Relaxed point defects in MgBeSn2As4 (I-4)

Each is one defect in a periodic cell, named by the atoms that it adds and removes. Nearby atoms may have rearranged, and its site needn't be the most stable one. Unless it was free, the lattice is the bulk crystal's, which may come from another functional.

V in place of one Sn atom (As24Be6Mg6Sn11V, charge -1, atomic moments summing to 1.8 μB), relaxed in r2SCAN+rVV10:
48
Lattice="2.8934 -8.6802 -5.8646 2.8934 8.6802 -5.8646 8.6802 -2.8934 5.8646" pbc="T T T"
Be 5.778 -2.914 -8.807
Sn 8.681 -0.012 -8.803
Be 5.788 2.883 -8.787
As 4.446 -4.168 -7.438
As 7.097 -1.622 -7.434
As 4.481 1.602 -7.402
Sn 5.789 -5.814 -5.908
Mg 8.723 -2.962 -5.937
Sn 11.555 0.003 -5.865
Sn 5.836 0.006 -5.823
Mg 2.963 2.934 -5.784
Mg 8.631 2.853 -5.802
Sn 5.767 5.785 -5.835
As 4.178 -7.105 -4.294
As 7.385 -4.48 -4.317
As 13.186 -4.488 -4.299
As 4.176 -1.331 -4.299
As 9.95 -1.349 -4.312
As 7.326 1.347 -4.168
As 4.295 4.444 -4.17
Be 8.667 -5.792 -2.953
Sn 5.786 -2.907 -2.938
Sn 11.592 -2.893 -2.931
Be 2.908 -0.013 -2.929
Be 8.706 -0.003 -2.938
V 5.805 2.889 -2.942
Sn 11.567 2.888 -2.913
As 4.24 1.397 -1.703
As 7.334 4.408 -1.696
As 9.984 -10.278 -1.573
As 7.337 -7.055 -1.559
As 4.205 -4.504 -1.55
As 9.988 -4.502 -1.585
As 1.583 -1.283 -1.572
As 7.365 -1.289 -1.578
As 10.027 1.25 -1.536
Mg 5.739 0.062 -0.094
Mg 11.552 -5.793 0.001
Sn 8.675 -2.896 -0.006
Sn 8.662 2.912 -0.037
As 4.532 -1.541 1.541
As 7.058 1.575 1.543
As 10.278 -7.376 1.586
As 7.075 -4.211 1.576
As 10.287 -1.586 1.57
Be 5.772 -2.881 2.928
Sn 8.67 0.003 2.916
Mg 8.675 -2.895 5.857

V in place of one Sn atom (As24Be6Mg6Sn11V, charge -3, atomic moments summing to 1.9 μB), loosely relaxed in r2SCAN+rVV10:
48
Lattice="2.8934 -8.6802 -5.8646 2.8934 8.6802 -5.8646 8.6802 -2.8934 5.8646" pbc="T T T"
Be 5.84 -2.936 -8.806
Sn 8.612 -0.039 -8.774
Be 5.725 2.906 -8.809
As 4.492 -4.153 -7.429
As 6.939 -1.574 -7.383
As 4.634 1.574 -7.358
Sn 5.788 -5.792 -5.856
Mg 14.457 -2.906 -5.85
Mg 8.617 -2.826 -5.897
V 5.826 0.014 -5.875
Mg 2.975 2.818 -5.868
Sn 5.779 5.755 -5.861
Mg 2.95 -2.802 -5.842
Mg 8.616 2.811 -5.841
As 4.263 -1.164 -4.35
As 4.132 -7.062 -4.3
As 13.233 -4.534 -4.285
As 7.392 -4.441 -4.293
As 9.931 -1.268 -4.322
As 7.378 1.158 -4.321
As 4.184 4.433 -4.284
Be 8.675 -5.769 -2.961
Be 2.883 -0.048 -2.951
Sn 5.745 -2.832 -2.919
Sn 11.629 -2.845 -2.914
Be 8.731 0.036 -2.938
Sn 5.849 2.828 -2.939
Sn 11.569 2.885 -2.928
Be 8.657 5.77 -2.935
As 9.958 -10.314 -1.559
As 7.358 -7.03 -1.604
As 4.172 -4.549 -1.571
As 9.979 -4.527 -1.571
As 1.588 -1.271 -1.555
As 7.425 -1.248 -1.566
As 4.159 1.244 -1.561
As 10.029 1.232 -1.53
As 7.375 4.545 -1.533
Sn 8.656 -8.647 -0.021
Sn 8.655 -2.922 0.001
Mg 5.782 -0.016 -0.015
Sn 8.713 2.903 -0.009
As 10.315 -7.344 1.531
As 7.062 1.593 1.549
As 7.009 -4.222 1.567
As 4.513 -1.608 1.567
As 10.284 -1.61 1.576
Sn 8.675 0.002 2.951

V in place of one Sn atom (As24Be6Mg6Sn11V, charge -2, atomic moments summing to 2.5 μB), loosely relaxed in r2SCAN+rVV10:
48
Lattice="2.8934 -8.6802 -5.8646 2.8934 8.6802 -5.8646 8.6802 -2.8934 5.8646" pbc="T T T"
Be 5.798 -2.921 -8.824
Sn 8.68 -0.019 -8.797
Be 5.776 2.882 -8.78
As 4.469 -4.154 -7.431
As 7.094 -1.625 -7.434
As 4.481 1.591 -7.393
Mg 8.739 -2.964 -5.951
Sn 5.794 -5.83 -5.915
Sn 11.558 -0.014 -5.872
Sn 5.869 0.019 -5.803
Mg 8.627 2.843 -5.815
Mg 2.961 2.948 -5.793
Sn 5.742 5.781 -5.819
As 4.175 -7.095 -4.278
As 7.392 -4.48 -4.319
As 13.192 -4.488 -4.298
As 9.948 -1.354 -4.307
As 4.174 -1.326 -4.306
As 7.336 1.382 -4.167
As 4.291 4.42 -4.17
Be 8.672 -5.792 -2.961
Be 8.686 0.006 -2.958
Sn 5.775 -2.91 -2.939
Sn 11.596 -2.898 -2.932
Be 2.879 -0.028 -2.94
Sn 11.55 2.881 -2.903
V 5.784 2.881 -2.846
As 4.186 1.324 -1.683
As 7.373 4.466 -1.72
As 10.006 -10.279 -1.582
As 7.35 -7.06 -1.568
As 9.988 -4.506 -1.58
As 1.58 -1.283 -1.583
As 7.358 -1.289 -1.587
As 4.192 -4.502 -1.55
As 9.998 1.239 -1.536
Mg 5.736 0.06 -0.084
Sn 8.657 2.948 -0.063
Mg 11.554 -5.802 0.007
Sn 8.668 -2.894 -0.006
Mg 0.01 -0.001 -0.002
As 4.535 -1.543 1.546
As 7.07 1.591 1.536
As 10.272 -7.389 1.588
As 7.059 -4.21 1.562
As 10.29 -1.579 1.557
Be 5.804 -2.862 2.916
Sn 8.686 0.023 2.919

V in place of one Sn atom (As24Be6Mg6Sn11V, atomic moments summing to 1 μB), relaxed in r2SCAN+rVV10:
48
Lattice="2.8934 -8.6802 -5.8646 2.8934 8.6802 -5.8646 8.6802 -2.8934 5.8646" pbc="T T T"
Mg 5.78 0.001 -11.716
Be 5.797 -2.924 -8.788
Sn 8.662 0.001 -8.767
As 4.462 -4.188 -7.427
As 6.96 -1.493 -7.383
As 4.619 1.472 -7.396
Sn 5.794 -5.787 -5.859
Mg 8.631 -2.827 -5.873
V 5.783 -0.002 -5.865
Mg 2.949 2.804 -5.876
Sn 5.765 5.785 -5.857
Mg 2.963 -2.803 -5.848
Mg 8.595 2.802 -5.843
As 4.18 -7.093 -4.28
As 7.413 -4.462 -4.297
As 13.186 -4.502 -4.285
As 10.013 -1.306 -4.291
As 4.324 -1.163 -4.32
As 7.253 1.144 -4.317
As 4.162 4.44 -4.296
Be 2.89 -5.76 -2.938
Be 8.679 -5.791 -2.939
Sn 5.798 -2.885 -2.941
Sn 11.59 -2.909 -2.916
Be 2.868 -0.024 -2.949
Be 8.71 -0.018 -2.932
Sn 5.773 2.859 -2.938
Sn 11.565 2.883 -2.922
Be 8.65 5.767 -2.927
As 9.983 -10.298 -1.569
As 7.359 -7.055 -1.556
As 4.206 -4.486 -1.568
As 9.99 -4.516 -1.563
As 1.566 -1.283 -1.571
As 7.377 -1.293 -1.565
As 10.017 1.248 -1.555
As 4.175 1.261 -1.575
As 7.325 4.488 -1.562
Sn 8.717 -8.648 0
Sn 8.632 -2.941 0.01
Mg 5.767 -0.023 -0.006
Sn 8.672 2.872 0.009
As 10.332 -7.312 1.572
As 7.01 -4.264 1.587
As 4.475 -1.586 1.595
As 10.254 -1.611 1.564
As 7.055 1.558 1.575
Sn 8.674 -0.014 2.933
